Relaxed point defects in Bi2Te6Sr9 (P-1)

Each is one defect in a periodic cell, named by the atoms that it adds and removes. Nearby atoms may have rearranged, and its site needn't be the most stable one. Unless it was free, the lattice is the bulk crystal's, which may come from another functional.

One Te vacancy (Bi16Sr72Te47), relaxed in r2SCAN+rVV10:
135
Lattice="5.4902 -0.1067 9.0454 21.9011 -0.1217 9.0464 -1.329 35.3682 -0.0082" pbc="T T T"
Sr 1.378 12.654 3.015
Te 1.4 23.625 3.161
Te 1.359 33.36 3.228
Te 2.764 15.639 3.468
Bi 3.661 6.803 3.646
Sr 2.748 26.525 3.566
Sr 2.734 30.468 3.639
Sr 4.14 18.649 3.911
Sr 5.489 2.991 4.102
Sr 5.498 10.572 4.281
Te 5.521 21.648 4.371
Te 6.838 -0.044 4.518
Te 6.855 13.605 4.671
Sr 6.881 24.684 4.761
Sr 6.852 32.294 4.923
Sr 8.237 16.6 5.13
Sr 9.635 4.795 5.389
Bi 8.693 28.425 5.393
Sr 9.644 8.719 5.482
Te 9.612 19.61 5.574
Te 11.005 1.902 5.802
Te 10.976 11.626 5.882
Sr 10.998 22.595 6.027
Sr 2.827 34.238 6.155
Sr 11.036 34.223 6.153
Sr 4.141 14.614 6.337
Sr 12.35 14.606 6.339
Te 4.171 25.631 6.471
Te 12.376 25.625 6.471
Bi 4.179 31.15 6.528
Bi 12.391 31.14 6.527
Sr 13.5 6.581 6.588
Sr 5.182 6.718 6.562
Te 5.507 17.602 6.781
Te 13.714 17.594 6.782
Te 6.829 3.939 7.018
Sr 5.813 28.407 6.998
Sr 14.022 28.398 6.998
Bi 6.836 9.436 7.095
Bi 15.031 9.406 7.096
Sr 6.878 20.593 7.225
Sr 15.085 20.586 7.226
Sr 8.194 0.916 7.396
Sr 16.385 0.96 7.399
Sr 8.197 12.519 7.539
Sr 16.395 12.498 7.539
Te 8.213 23.606 7.647
Te 16.42 23.602 7.648
Te 8.247 33.312 7.787
Te 16.441 33.339 7.788
Te 17.806 15.54 7.993
Te 9.603 15.554 7.992
Sr 9.593 26.474 8.122
Sr 17.802 26.473 8.123
Sr 9.593 30.403 8.129
Sr 17.786 30.416 8.128
Bi 18.706 6.647 8.163
Bi 10.546 6.673 8.155
Sr 10.979 18.572 8.441
Sr 19.182 18.561 8.442
Sr 20.527 2.934 8.71
Sr 12.348 2.962 8.68
Sr 12.368 10.521 8.717
Sr 20.579 10.544 8.723
Te 12.37 21.579 8.881
Te 20.575 21.569 8.882
Te 13.694 -0.088 9.033
Te 21.895 -0.11 9.043
Te 5.498 13.569 9.206
Te 13.699 13.55 9.206
Sr 5.497 24.604 9.365
Sr 13.703 24.597 9.365
Sr 5.516 32.231 9.369
Sr 13.724 32.23 9.366
Sr 6.889 16.572 9.646
Sr 15.092 16.558 9.645
Sr 16.439 4.746 9.919
Sr 8.256 4.751 9.944
Bi 7.339 28.463 9.919
Bi 15.548 28.46 9.919
Sr 8.274 8.667 9.96
Sr 16.467 8.656 9.971
Te 8.263 19.59 10.095
Te 16.468 19.58 10.095
Te 9.615 1.854 10.275
Te 17.803 1.853 10.301
Te 9.653 11.535 10.439
Te 17.858 11.523 10.442
Sr 9.671 22.623 10.548
Sr 17.876 22.615 10.548
Sr 9.654 34.25 10.675
Sr 17.855 34.248 10.683
Sr 10.988 14.547 10.86
Sr 19.191 14.538 10.863
Bi 11.03 25.706 10.989
Bi 19.236 25.698 10.99
Sr 12.04 6.745 11.085
Sr 20.242 6.737 11.089
Te 11.02 31.224 11.053
Te 19.222 31.221 11.057
Te 12.358 17.54 11.306
Te 20.563 17.532 11.307
Bi 13.67 3.999 11.537
Sr 12.664 28.437 11.517
Sr 20.866 28.432 11.52
Bi 21.868 3.993 11.569
Te 13.694 9.511 11.622
Te 21.899 9.504 11.613
Sr 13.723 20.527 11.749
Sr 21.928 20.519 11.75
Sr 15.018 0.923 11.924
Sr 23.23 0.919 11.92
Sr 15.074 12.539 12.061
Te 15.095 23.511 12.206
Te 15.053 33.243 12.275
Te 16.459 15.525 12.514
Sr 16.444 26.411 12.612
Bi 17.381 6.693 12.704
Sr 16.43 30.352 12.687
Sr 17.835 18.535 12.957
Sr 19.191 2.895 13.181
Sr 19.186 10.437 13.332
Te 19.216 21.533 13.417
Te 20.537 -0.139 13.576
Te 20.549 13.481 13.716
Sr 20.576 24.569 13.808
Sr 20.55 32.191 13.97
Sr 21.931 16.48 14.177
Bi 22.392 28.317 14.439
Sr 23.264 4.677 14.47
Sr 23.313 8.606 14.517
Te 23.307 19.494 14.62
Te 24.685 1.801 14.85
Te 24.67 11.506 14.926
Sr 24.693 22.479 15.073
